Relaxed point defects in AlSi23NC23 (Pm)

Each is one defect in a periodic cell, named by the atoms that it adds and removes. Nearby atoms may have rearranged, and its site needn't be the most stable one. Unless it was free, the lattice is the bulk crystal's, which may come from another functional.

N in place of one Si atom (Al2C46N3Si45, charge +1), loosely relaxed in r2SCAN:
96
Lattice="10.6646 0 -0.0004 5.3323 -9.2385 -0.0002 -5.3319 0 -10.08" pbc="T T T"
C 5.337 -6.176 -8.42
C 2.661 -7.727 -8.204
C 7.998 -7.721 -8.2
C 0.007 -6.183 -8.203
C 2.663 -4.617 -8.203
C 8.004 -4.617 -8.204
C 0.002 -3.061 -8.203
C 5.332 -3.051 -8.195
C -2.672 -1.526 -8.2
C 2.661 -1.515 -8.199
N 0.001 -0.009 -8.11
N 5.33 0 -8.113
Si 4.435 -7.713 -7.608
Si 9.774 -7.701 -7.553
Si 1.786 -6.162 -7.571
Si 7.124 -6.158 -7.618
Si -0.884 -4.621 -7.57
Si 4.437 -4.609 -7.614
Si 1.78 -3.076 -7.565
Si 7.115 -3.082 -7.561
Si -0.899 -1.549 -7.546
Si 4.434 -1.534 -7.543
Si -3.558 -0.008 -7.547
Si 1.777 -0.001 -7.541
C 4.452 -7.691 -5.711
C 9.776 -7.707 -5.68
C 1.777 -6.159 -5.685
C 7.091 -6.16 -5.711
C 4.448 -4.636 -5.707
C 9.773 -4.621 -5.683
C 1.779 -3.082 -5.675
C 7.113 -3.083 -5.671
C -0.887 -1.537 -5.669
C 4.447 -1.532 -5.665
C 1.77 -0.001 -5.667
C 7.101 -0.001 -5.672
Si 2.659 -7.691 -5.052
Si 7.996 -7.692 -5.051
Si 5.333 -6.157 -5.056
Si 10.666 -6.157 -5.071
Si 2.663 -4.624 -5.052
Si 7.999 -4.626 -5.052
Si 5.336 -3.087 -5.052
Si 5.331 -9.237 -5.029
Si 10.666 -9.232 -5.012
Si 0.004 -3.09 -5.042
Si 2.664 -1.545 -5.038
Si 7.996 -1.544 -5.038
C 8.009 -7.687 -3.162
C 13.321 -7.687 -3.161
C 5.333 -6.158 -3.176
C 10.664 -6.155 -3.199
C 2.656 -4.626 -3.151
C 5.327 -3.087 -3.167
C 10.661 -3.097 -3.154
C 2.663 -1.545 -3.166
C 7.995 -1.541 -3.165
C 5.326 -9.234 -3.138
C 10.666 -9.224 -3.12
C 8.006 -4.633 -3.15
Si 14.193 -9.229 -2.518
Si 6.236 -7.683 -2.519
Si 11.534 -7.644 -2.505
Si 3.564 -6.159 -2.529
Si 8.934 -6.161 -2.526
Si 11.531 -4.654 -2.525
Si 6.227 -4.624 -2.529
Si 3.55 -3.086 -2.53
Si 8.885 -3.076 -2.528
Si 0.888 -1.562 -2.517
Si 6.221 -1.547 -2.513
Si 3.538 -0.005 -2.514
C 3.467 -0.027 -0.651
C 14.086 -9.199 -0.649
C 6.301 -7.613 -0.649
C 11.46 -7.432 -0.561
C 3.585 -6.155 -0.633
C 9.113 -6.161 -0.565
C 11.446 -4.792 -0.561
C 6.264 -4.632 -0.632
C 3.54 -3.115 -0.633
C 8.888 -3.067 -0.632
C 0.902 -1.666 -0.647
C 6.231 -1.589 -0.644
Al -0.009 -0.001 -0.052
Al 10.64 -9.204 -0.033
Si 8.045 -7.716 -0.021
Si 13.29 -7.64 -0.016
Si 5.364 -6.157 -0.024
N 10.678 -6.146 -0.03
Si 13.319 -4.664 -0.006
Si 8.05 -4.612 -0.005
Si 5.343 -3.09 -0.027
Si 10.638 -3.124 -0.007
Si 2.645 -1.563 -0.034
Si 7.969 -1.529 -0.032

N in place of one Si atom (Al2C46N3Si45, charge -1), loosely relaxed in r2SCAN:
96
Lattice="10.6646 0 -0.0004 5.3323 -9.2385 -0.0002 -5.3319 0 -10.08" pbc="T T T"
C 2.68 -7.725 -8.191
C 7.976 -7.708 -8.192
C 0.006 -6.185 -8.205
C 2.685 -4.624 -8.199
C 7.98 -4.636 -8.198
C 0.001 -3.06 -8.206
C 5.326 -3.079 -8.191
C -2.672 -1.528 -8.199
C 2.659 -1.517 -8.198
N 5.331 -9.237 -8.09
N 5.328 -0.006 -8.117
C 5.327 -6.194 -7.941
Si 9.756 -7.703 -7.567
Si 1.799 -6.165 -7.578
Si -0.902 -4.623 -7.585
Si 1.788 -3.09 -7.574
Si 7.104 -3.092 -7.564
Si 4.436 -1.555 -7.553
Si -0.894 -1.534 -7.551
Si -3.551 0.001 -7.555
Si 7.098 -9.235 -7.54
Si 4.454 -7.67 -7.503
Si 7.068 -6.165 -7.528
Si 4.465 -4.669 -7.538
C 9.778 -7.715 -5.695
C 1.788 -6.162 -5.691
C 9.775 -4.617 -5.7
C 1.775 -3.082 -5.68
C 7.106 -3.084 -5.67
C -0.892 -1.539 -5.674
C 4.441 -1.535 -5.674
C 1.763 -0.003 -5.661
C 7.094 -0.006 -5.676
C 4.429 -7.745 -5.621
C 7.143 -6.162 -5.631
C 4.431 -4.595 -5.639
Si 5.335 -6.162 -5.072
Si 10.669 -6.158 -5.098
Si -0.002 -3.085 -5.064
Si 2.663 -7.703 -5.037
Si 8.004 -7.697 -5.037
Si 2.671 -4.619 -5.045
Si 8.007 -4.623 -5.04
Si 5.328 -3.083 -5.03
Si 2.66 -1.546 -5.042
Si 7.992 -1.545 -5.043
Si -0.01 -0.01 -4.996
Si 5.327 -0.002 -5.033
C 10.661 -9.236 -3.154
C 8.01 -7.709 -3.168
C 13.323 -7.689 -3.17
C 5.336 -6.158 -3.164
C 10.661 -6.154 -3.246
C 2.661 -4.626 -3.166
C 8.005 -4.61 -3.162
C 10.656 -3.081 -3.189
C 2.665 -1.55 -3.164
C 7.995 -1.534 -3.164
C 5.334 -3.076 -3.147
C 0.002 -0.007 -3.108
Si 11.539 -7.659 -2.553
Si 8.916 -6.159 -2.572
Si 11.536 -4.634 -2.578
Si 14.193 -9.223 -2.509
Si 6.245 -7.682 -2.51
Si 3.559 -6.159 -2.532
Si 6.233 -4.622 -2.525
Si 3.55 -3.091 -2.525
Si 8.89 -3.073 -2.528
Si 0.89 -1.571 -2.507
Si 6.221 -1.536 -2.505
Si 3.546 -0.007 -2.509
C 11.437 -7.386 -0.674
C 9.172 -6.148 -0.669
C 11.418 -4.819 -0.679
C 14.08 -9.184 -0.64
C 6.321 -7.608 -0.639
C 3.579 -6.154 -0.633
C 6.279 -4.628 -0.626
C 3.533 -3.125 -0.628
C 8.892 -3.061 -0.633
C 0.902 -1.679 -0.638
C 6.224 -1.564 -0.636
C 3.478 -0.025 -0.646
N 10.676 -6.115 -0.458
Al -0.005 0.001 -0.053
Al 10.653 -9.137 -0.02
Si 8.094 -7.681 -0.021
Si 13.236 -7.62 -0.022
Si 5.364 -6.155 -0.026
Si 13.269 -4.679 -0.014
Si 8.09 -4.638 -0.011
Si 10.648 -3.169 -0.014
Si 5.344 -3.085 -0.03
Si 2.649 -1.563 -0.031
Si 7.97 -1.524 -0.03

N in place of one Si atom (Al2C46N3Si45, charge -3), loosely relaxed in r2SCAN:
96
Lattice="10.6646 0 -0.0004 5.3323 -9.2385 -0.0002 -5.3319 0 -10.08" pbc="T T T"
Si 5.394 -6.173 -10.07
Si 0.034 -6.148 -10.079
Si 2.763 -4.607 -9.999
Si 5.366 -3.064 -10.044
C 5.529 -6.386 -8.31
C 2.661 -7.69 -8.199
C 8.064 -7.731 -8.205
C 0.019 -6.175 -8.18
C 8.024 -4.605 -8.209
C 0.017 -3.052 -8.196
C 5.415 -2.891 -8.245
C -2.623 -1.499 -8.21
C 2.666 -1.496 -8.203
N 10.699 -9.185 -8.106
N 0.017 -0.029 -8.105
C 2.695 -4.588 -8.042
Si 1.801 -9.225 -7.567
Si 7.108 -9.214 -7.57
Si 9.8 -7.692 -7.559
Si 4.439 -7.547 -7.56
Si 7.12 -6.164 -7.605
Si -0.875 -4.617 -7.575
Si 7.084 -3.065 -7.608
Si 4.47 -1.553 -7.592
Si -0.871 -1.522 -7.566
Si 1.825 -6.126 -7.49
Si 1.792 -3.052 -7.536
N 3.714 -5.141 -7.111
C 4.263 -4.686 -5.807
C 7.093 -9.229 -5.681
C 4.434 -7.704 -5.687
C 9.763 -7.706 -5.672
C 7.11 -6.156 -5.692
C 9.766 -4.614 -5.674
C 7.099 -3.081 -5.703
C -0.896 -1.533 -5.678
C 4.43 -1.517 -5.704
C 7.102 -0.002 -5.681
C 1.707 -6.18 -5.615
C 1.757 -3.065 -5.649
Si 5.278 -3.127 -5.19
Si 7.985 -7.686 -5.053
Si 5.304 -6.136 -5.108
Si 7.981 -4.615 -5.062
Si 7.981 -1.551 -5.061
Si 2.665 -1.531 -5.054
Si 5.321 -9.226 -5.045
Si 2.66 -7.689 -5.048
Si 10.628 -6.163 -5.023
Si 2.605 -4.639 -5.012
Si -0.013 -3.074 -5.043
Si 5.325 -0.004 -5.043
C 5.334 -9.233 -3.16
C 7.997 -7.687 -3.171
C 13.345 -7.698 -3.179
C 5.326 -6.136 -3.193
C 8.001 -4.612 -3.163
C 5.314 -3.11 -3.229
C 10.658 -3.074 -3.165
C 2.677 -1.531 -3.179
C 7.996 -1.544 -3.18
C 5.332 -0.002 -3.166
C 10.649 -6.155 -3.149
C 2.636 -4.615 -3.132
Si 8.882 -9.227 -2.515
Si 6.221 -7.675 -2.523
Si 11.571 -7.695 -2.53
Si 3.558 -6.15 -2.529
Si 8.887 -6.149 -2.501
Si 6.23 -4.614 -2.521
Si 11.536 -4.612 -2.492
Si 3.557 -3.081 -2.539
Si 8.892 -3.075 -2.511
Si 6.215 -1.563 -2.544
Si 0.905 -1.541 -2.52
Si 8.88 -0.002 -2.519
C 8.829 -9.219 -0.652
C 6.26 -7.615 -0.655
C 11.618 -7.638 -0.701
C 0.948 -1.602 -0.677
C 6.255 -1.612 -0.67
C 8.832 -0.005 -0.654
C 3.591 -6.147 -0.633
C 8.931 -6.148 -0.612
C 6.278 -4.613 -0.588
C 11.564 -4.609 -0.618
C 3.592 -3.08 -0.641
C 8.927 -3.069 -0.625
Al 10.685 -9.218 -0.017
Si 8.002 -7.678 -0.022
Si 13.339 -7.699 -0.036
Si 2.677 -4.615 -0.017
Si 5.365 -3.081 -0.017
Si 2.676 -1.529 -0.041
Si 7.998 -1.542 -0.036
Al 0.024 -0.004 -0.027

N in place of one Si atom (Al2C46N3Si45, charge -2, atomic moments summing to 0.6 μB), loosely relaxed in r2SCAN:
96
Lattice="10.6646 0 -0.0004 5.3323 -9.2385 -0.0002 -5.3319 0 -10.08" pbc="T T T"
Si 2.754 -4.61 -10.01
Si 5.366 -3.053 -10.045
C 5.459 -6.322 -8.274
C 2.654 -7.707 -8.204
C 8.03 -7.717 -8.202
C 0.005 -6.167 -8.186
C 8.018 -4.599 -8.208
C 0.037 -3.059 -8.194
C 5.419 -2.883 -8.245
C -2.616 -1.502 -8.211
C 2.668 -1.498 -8.203
N 10.681 -9.177 -8.107
N 0.016 -0.005 -8.102
C 2.736 -4.634 -8.048
Si 1.789 -9.235 -7.566
Si 7.111 -9.221 -7.56
Si 9.782 -7.684 -7.554
Si 7.117 -6.142 -7.587
Si -0.88 -4.609 -7.571
Si 7.086 -3.054 -7.606
Si -0.865 -1.524 -7.56
Si 4.471 -1.547 -7.59
Si 4.423 -7.605 -7.549
Si 1.799 -6.157 -7.519
Si 1.827 -3.065 -7.536
N 3.854 -5.179 -7.187
C 4.286 -4.706 -5.828
C 7.094 -9.23 -5.675
C 4.432 -7.717 -5.678
C 9.76 -7.702 -5.671
C 7.1 -6.148 -5.684
C 9.767 -4.613 -5.673
C 7.103 -3.082 -5.703
C -0.894 -1.535 -5.676
C 4.43 -1.516 -5.703
C 7.096 -0.002 -5.68
C 1.724 -6.177 -5.638
C 1.764 -3.066 -5.65
Si 5.285 -3.118 -5.195
Si 5.302 -6.156 -5.088
Si 7.984 -4.609 -5.055
Si 7.982 -1.551 -5.057
Si 2.668 -1.53 -5.05
Si 5.322 -9.235 -5.034
Si 2.656 -7.696 -5.044
Si 7.983 -7.684 -5.047
Si 10.635 -6.159 -5.03
Si 2.604 -4.636 -5.015
Si -0.011 -3.075 -5.042
Si 5.322 -0.002 -5.039
C 5.333 -9.233 -3.154
C 10.665 -9.236 -3.16
C 7.997 -7.686 -3.168
C 13.338 -7.695 -3.172
C 10.653 -6.153 -3.153
C 5.326 -6.14 -3.185
C 8.002 -4.612 -3.16
C 5.316 -3.11 -3.233
C 10.661 -3.073 -3.165
C 2.678 -1.531 -3.178
C 7.998 -1.543 -3.177
C 2.649 -4.616 -3.141
Si 8.881 -9.228 -2.516
Si 6.222 -7.678 -2.519
Si 11.564 -7.689 -2.518
Si 3.558 -6.152 -2.525
Si 8.887 -6.148 -2.507
Si 6.231 -4.613 -2.522
Si 11.541 -4.609 -2.501
Si 3.563 -3.078 -2.54
Si 8.893 -3.075 -2.511
Si 6.216 -1.562 -2.545
Si 0.906 -1.54 -2.519
Si 8.878 0 -2.516
C 8.826 -9.221 -0.654
C 6.257 -7.614 -0.653
C 11.606 -7.627 -0.671
C 0.946 -1.597 -0.677
C 6.255 -1.612 -0.67
C 8.824 0 -0.651
C 3.586 -6.144 -0.632
C 8.922 -6.147 -0.614
C 6.275 -4.613 -0.59
C 11.564 -4.602 -0.621
C 3.593 -3.079 -0.64
C 8.925 -3.073 -0.62
Al 10.679 -9.225 -0.027
Si 7.996 -7.685 -0.029
Si 13.335 -7.694 -0.036
Si 10.706 -6.151 -0.005
Si 5.361 -6.146 -0.008
Si 2.676 -4.609 -0.019
Si 5.367 -3.08 -0.019
Si 2.674 -1.529 -0.042
Si 7.997 -1.541 -0.036
Al 0.018 -0.002 -0.03

C in place of one Al atom (AlC47N2Si46, charge +1), loosely relaxed in r2SCAN:
96
Lattice="10.6646 0 -0.0004 5.3323 -9.2385 -0.0002 -5.3319 0 -10.08" pbc="T T T"
C 2.687 -7.726 -8.201
C 7.974 -7.732 -8.201
C 0.005 -6.18 -8.206
C 5.335 -6.205 -8.193
C 2.668 -4.616 -8.197
C 8 -4.624 -8.197
C 5.337 -3.061 -8.207
C 0.002 -3.038 -8.193
C -2.645 -1.515 -8.201
C 2.642 -1.51 -8.201
N 5.335 -0.001 -8.113
N -0.001 0 -7.975
Si 9.76 -7.699 -7.567
Si 1.79 -6.165 -7.571
Si 7.113 -6.166 -7.56
Si -0.886 -4.613 -7.568
Si 4.447 -4.628 -7.569
Si 1.78 -3.076 -7.559
Si 7.122 -3.077 -7.571
Si 4.428 -1.544 -7.567
Si -3.542 -0.002 -7.56
Si 4.458 -7.737 -7.525
Si -0.873 -1.506 -7.525
Si 1.736 -0.002 -7.528
C 9.773 -7.701 -5.695
C 1.78 -6.163 -5.678
C 7.111 -6.163 -5.665
C 4.448 -4.623 -5.674
C 9.78 -4.62 -5.674
C 1.78 -3.08 -5.666
C 7.113 -3.08 -5.678
C 4.441 -1.541 -5.694
C 7.108 -0.002 -5.689
C 4.441 -7.701 -5.642
C -0.89 -1.542 -5.642
C 1.778 -0.002 -5.647
Si 10.669 -6.16 -5.058
Si 5.337 -3.081 -5.059
Si 5.331 -0.001 -5.089
Si 2.662 -7.697 -5.042
Si 8 -7.701 -5.042
Si 5.335 -6.158 -5.032
Si 2.67 -4.623 -5.047
Si 8.002 -4.62 -5.047
Si 0.003 -3.084 -5.032
Si 2.668 -1.541 -5.042
Si 7.995 -1.544 -5.044
Si 0.001 -0.002 -5.01
C 8.013 -7.698 -3.153
C 13.322 -7.704 -3.154
C 10.664 -6.168 -3.162
C 2.666 -4.626 -3.16
C 7.998 -4.615 -3.159
C 5.331 -3.073 -3.162
C 2.68 -1.542 -3.153
C 7.99 -1.536 -3.155
C 5.332 -0.001 -3.23
C 5.334 -6.155 -3.146
C 10.666 -3.086 -3.147
C 0.007 -0.001 -3.127
Si 11.537 -7.724 -2.575
Si 6.205 -1.515 -2.577
Si 3.585 0 -2.577
Si 6.238 -7.689 -2.507
Si 3.552 -6.166 -2.524
Si 8.889 -6.148 -2.527
Si 6.222 -4.608 -2.523
Si 11.555 -4.632 -2.524
Si 3.556 -3.091 -2.527
Si 8.885 -3.073 -2.525
Si 0.905 -1.55 -2.508
Si 8.887 -0.001 -2.512
C 11.411 -7.913 -0.62
C 6.315 -7.637 -0.64
C 3.524 -6.201 -0.628
C 8.893 -6.128 -0.634
C 11.547 -4.685 -0.626
C 6.213 -4.556 -0.626
C 3.561 -3.114 -0.635
C 8.858 -3.039 -0.629
C 0.982 -1.603 -0.641
C 6.078 -1.328 -0.615
C 3.803 -0.001 -0.618
C 8.833 -0.002 -0.648
C 5.322 -0.004 -0.442
Si 13.283 -7.77 -0.022
Si 8.069 -7.683 -0.021
Si 5.347 -6.158 -0.024
Si 10.632 -6.225 -0.008
Si 7.993 -4.596 -0.009
Si 13.327 -4.645 -0.009
Si 10.681 -3.084 -0.025
Si 5.299 -3.017 -0.007
Si 2.738 -1.559 -0.022
Si 7.951 -1.473 -0.021
Al 0.025 -0.002 -0.033

Al in place of one N atom (Al3C46NSi46, charge +2), loosely relaxed in r2SCAN:
96
Lattice="10.6646 0 -0.0004 5.3323 -9.2385 -0.0002 -5.3319 0 -10.08" pbc="T T T"
Si -2.661 -4.611 -10.078
Si 2.667 -4.619 -10.078
Si 5.318 -3.126 -10.058
Si 2.627 -1.58 -10.068
Al 5.203 -0.281 -8.946
C 2.732 -7.658 -8.191
C 8.008 -7.74 -8.185
C 5.357 -6.228 -8.186
C 0.021 -6.101 -8.193
C 2.663 -4.623 -8.184
C 7.997 -4.623 -8.184
C 5.327 -3.203 -8.172
C -0.047 -3.06 -8.182
C 2.532 -1.598 -8.169
C -2.688 -1.518 -8.18
N -0.005 -0.006 -8.075
Si 1.906 -9.147 -7.506
Si 4.475 -7.702 -7.523
Si 9.777 -7.542 -7.51
Si 1.798 -6.138 -7.546
Si 7.122 -6.15 -7.541
Si 4.44 -4.688 -7.544
Si -0.91 -4.588 -7.546
Si 1.719 -3.118 -7.537
Si 7.089 -3.1 -7.538
Si 4.304 -1.754 -7.513
Si -0.891 -1.535 -7.513
Si 1.773 -0.034 -7.516
C 12.436 -9.228 -5.655
C 9.793 -7.696 -5.67
C 1.782 -6.157 -5.657
C 7.115 -6.159 -5.659
C 4.437 -4.629 -5.663
C 9.772 -4.62 -5.657
C 7.104 -3.083 -5.653
C 4.45 -7.709 -5.639
C 1.765 -3.092 -5.647
C 4.425 -1.564 -5.64
C -0.888 -1.529 -5.632
C 1.769 -0.004 -5.636
Si 8.01 -7.693 -5.05
Si 5.335 -9.234 -5
Si 2.663 -7.682 -5.025
Si 5.334 -6.142 -5.046
Si 10.68 -6.146 -5.027
Si 2.669 -4.622 -5.025
Si 8 -4.617 -5.025
Si -0.002 -3.093 -5.028
Si 5.326 -3.094 -5.026
Si 2.658 -1.561 -5.023
Si 7.985 -1.551 -5.036
Si 5.32 -0.016 -5.038
C 8.047 -7.677 -3.183
C 10.676 -6.151 -3.154
C 5.329 -6.109 -3.175
C 5.328 -3.075 -3.15
C 7.979 -1.553 -3.153
C 5.342 -9.222 -3.073
C 10.659 -9.235 -3.148
C 13.322 -7.682 -3.148
C 2.671 -4.618 -3.141
C 8 -4.612 -3.141
C 10.656 -3.101 -3.141
C 2.675 -1.548 -3.141
Si 6.325 -7.522 -2.581
Si 8.885 -9.232 -2.501
Si 11.542 -7.685 -2.5
Si 3.562 -6.144 -2.506
Si 8.919 -6.133 -2.513
Si 6.227 -4.582 -2.505
Si 11.567 -4.634 -2.503
Si 3.569 -3.088 -2.505
Si 8.883 -3.083 -2.496
Si 0.941 -1.647 -2.537
Si 6.2 -1.545 -2.498
Si 8.765 -0.004 -2.55
Al 5.381 -9.139 -1.103
C 6.297 -7.541 -0.678
C 8.804 -9.227 -0.635
C 11.597 -7.631 -0.635
C 3.577 -6.147 -0.614
C 8.92 -6.138 -0.622
C 6.225 -4.592 -0.615
C 11.568 -4.615 -0.617
C 3.555 -3.071 -0.614
C 8.896 -3.082 -0.607
C 6.243 -1.596 -0.638
C 8.855 -0.008 -0.558
C 0.88 -1.571 -0.542
Al 10.663 -9.231 -0.014
Si 8.026 -7.672 -0.024
Si 13.325 -7.671 -0.009
Si 10.69 -6.16 -0.008
Si 5.345 -6.11 -0.014
Si 5.332 -3.067 -0.006
Si 2.676 -1.524 -0.004

Al in place of one N atom (Al3C46NSi46, charge +4), loosely relaxed in r2SCAN:
96
Lattice="10.6646 0 -0.0004 5.3323 -9.2385 -0.0002 -5.3319 0 -10.08" pbc="T T T"
Al 3.933 0.001 -8.839
C 2.662 -7.701 -8.198
C 7.999 -7.739 -8.208
C 5.341 -6.212 -8.197
C 0.018 -6.113 -8.197
C 2.674 -4.619 -8.198
C 8.008 -4.62 -8.197
C 5.354 -3.128 -8.206
C 0.001 -3.03 -8.196
C -2.672 -1.539 -8.2
C 2.671 -1.499 -8.208
N -0.012 0 -8.09
Si 4.445 -7.701 -7.518
Si 1.789 -6.144 -7.539
Si 7.099 -6.122 -7.544
Si 4.44 -4.667 -7.548
Si -0.894 -4.568 -7.548
Si 1.765 -3.117 -7.543
Si 7.123 -3.097 -7.542
Si -0.888 -1.538 -7.517
Si -3.383 -0.002 -7.488
Si 1.693 0 -7.469
Si 9.725 -7.418 -7.391
Si 4.395 -1.826 -7.391
C 1.778 -6.152 -5.659
C 7.112 -6.163 -5.672
C 4.442 -4.621 -5.671
C 9.775 -4.618 -5.67
C 1.779 -3.077 -5.673
C 7.11 -3.088 -5.661
C 7.095 -0.001 -5.66
C 4.443 -7.71 -5.644
C 9.775 -7.683 -5.616
C 4.442 -1.559 -5.617
C -0.89 -1.53 -5.642
C 1.761 -0.001 -5.625
Si 2.66 -7.676 -5.028
Si 7.982 -7.686 -5.011
Si 5.331 -6.149 -5.042
Si 10.685 -6.122 -5.001
Si 2.672 -4.617 -5.028
Si 8.005 -4.623 -5.028
Si -0.001 -3.09 -5.041
Si 5.354 -3.117 -5
Si 2.649 -1.554 -5.012
Si 7.991 -1.563 -5.028
Si -0.015 0 -4.976
Si 5.331 0 -5.011
C 8.013 -7.688 -3.162
C 13.32 -7.692 -3.15
C 5.328 -6.131 -3.174
C 2.665 -4.615 -3.151
C 7.997 -4.624 -3.151
C 10.66 -3.108 -3.174
C 2.681 -1.551 -3.163
C 7.987 -1.548 -3.151
C 10.665 -6.153 -3.147
C 5.333 -3.086 -3.145
C 5.32 -0.001 -3.146
C 0.009 0 -3.046
Si 8.824 0 -2.57
Si 11.532 -7.689 -2.52
Si 6.269 -7.592 -2.549
Si 3.561 -6.141 -2.536
Si 8.898 -6.149 -2.514
Si 6.227 -4.606 -2.511
Si 11.559 -4.632 -2.512
Si 3.565 -3.089 -2.514
Si 8.892 -3.097 -2.536
Si 0.937 -1.647 -2.549
Si 6.2 -1.549 -2.519
Si 3.536 0 -2.506
Al 0.109 0 -0.813
C 6.27 -7.558 -0.662
C 11.543 -7.632 -0.652
C 0.937 -1.681 -0.666
C 6.211 -1.609 -0.652
C 8.896 -6.154 -0.622
C 3.565 -6.134 -0.637
C 6.219 -4.609 -0.616
C 11.553 -4.631 -0.62
C 3.563 -3.084 -0.623
C 8.898 -3.106 -0.637
C 3.455 -0.001 -0.641
C 8.789 -0.001 -0.623
Si 13.249 -7.597 -0.119
Si 7.917 -1.644 -0.118
Si 7.997 -7.692 -0.037
Si 10.658 -6.153 -0.027
Si 5.333 -6.128 -0.027
Si 2.659 -4.602 -0.019
Si 7.991 -4.64 -0.019
Si 5.323 -3.088 -0.027
Si 10.666 -3.113 -0.032
Si 2.663 -1.548 -0.038
Al 5.304 -0.001 -0.036

Al in place of one N atom (Al3C46NSi46, charge -2), loosely relaxed in r2SCAN:
96
Lattice="10.6646 0 -0.0004 5.3323 -9.2385 -0.0002 -5.3319 0 -10.08" pbc="T T T"
Al 5.329 -0.003 -8.376
C 2.764 -7.665 -8.192
C 7.889 -7.661 -8.192
C 5.333 -6.177 -8.195
C 0.001 -6.068 -8.193
C 2.663 -4.627 -8.192
C 7.995 -4.612 -8.192
C 5.335 -3.172 -8.188
C 0.004 -3.062 -8.196
C -2.563 -1.577 -8.192
C 2.56 -1.574 -8.191
N 0.006 0 -8.095
Si 1.777 -6.169 -7.562
Si 7.079 -6.131 -7.564
Si 4.437 -4.661 -7.566
Si -0.896 -4.58 -7.567
Si 1.748 -3.107 -7.563
Si 7.111 -3.072 -7.562
Si 4.478 -7.683 -7.546
Si 9.658 -7.514 -7.493
Si 4.327 -1.728 -7.485
Si -0.851 -1.558 -7.545
Si -3.339 -0.003 -7.487
Si 1.785 0 -7.541
C 4.462 -7.704 -5.664
C 1.77 -6.164 -5.668
C 7.1 -6.146 -5.665
C 4.434 -4.63 -5.672
C 9.766 -4.61 -5.674
C 1.768 -3.093 -5.665
C 7.103 -3.076 -5.668
C -0.869 -1.537 -5.663
C 1.78 0 -5.658
C 9.753 -7.651 -5.608
C 4.417 -1.589 -5.603
C 7.167 -0.001 -5.6
Si 5.334 -0.001 -5.079
Si 2.678 -7.689 -5.028
Si 7.999 -7.68 -5.027
Si 5.329 -6.149 -5.043
Si 10.655 -6.141 -5.022
Si 2.662 -4.627 -5.038
Si 7.995 -4.613 -5.038
Si -0.005 -3.09 -5.043
Si 5.326 -3.098 -5.021
Si 2.663 -1.558 -5.025
Si 8.013 -1.551 -5.027
Si 0.009 -0.001 -5.013
C 8.008 -7.695 -3.17
C 13.328 -7.667 -3.17
C 5.32 -6.139 -3.176
C 10.652 -3.1 -3.177
C 7.998 -1.57 -3.17
C 2.674 -1.542 -3.167
C 5.336 0.001 -3.156
C 10.668 -6.143 -3.149
C 2.666 -4.614 -3.15
C 7.995 -4.623 -3.149
C 5.337 -3.091 -3.146
C -0.002 0 -3.113
Si 14.141 -9.237 -2.556
Si 8.88 -9.237 -2.516
Si 11.554 -7.687 -2.509
Si 6.254 -7.632 -2.547
Si 3.557 -6.153 -2.514
Si 8.894 -6.157 -2.516
Si 6.223 -4.616 -2.506
Si 11.557 -4.617 -2.505
Si 3.561 -3.078 -2.514
Si 8.89 -3.084 -2.515
Si 0.921 -1.606 -2.542
Si 6.222 -1.547 -2.508
C 14.043 -9.236 -0.732
C 6.295 -7.541 -0.726
C 0.959 -1.692 -0.719
C 11.569 -7.621 -0.645
C 3.568 -6.154 -0.62
C 8.906 -6.146 -0.626
C 6.227 -4.61 -0.62
C 11.56 -4.624 -0.618
C 3.575 -3.09 -0.625
C 8.902 -3.083 -0.619
C 6.239 -1.614 -0.644
C 3.47 0.001 -0.645
Al 5.328 -9.234 -0.546
Si 7.992 -7.691 -0.024
Si 13.307 -7.695 -0.024
Si 10.674 -6.154 -0.014
Si 5.345 -6.149 -0.008
Si 2.669 -4.618 -0.006
Si 8.002 -4.621 -0.007
Si 5.343 -3.083 -0.015
Si 10.677 -3.089 -0.006
Si 2.66 -1.547 -0.022
Si 7.978 -1.541 -0.022
Al 5.327 0.001 -0.032
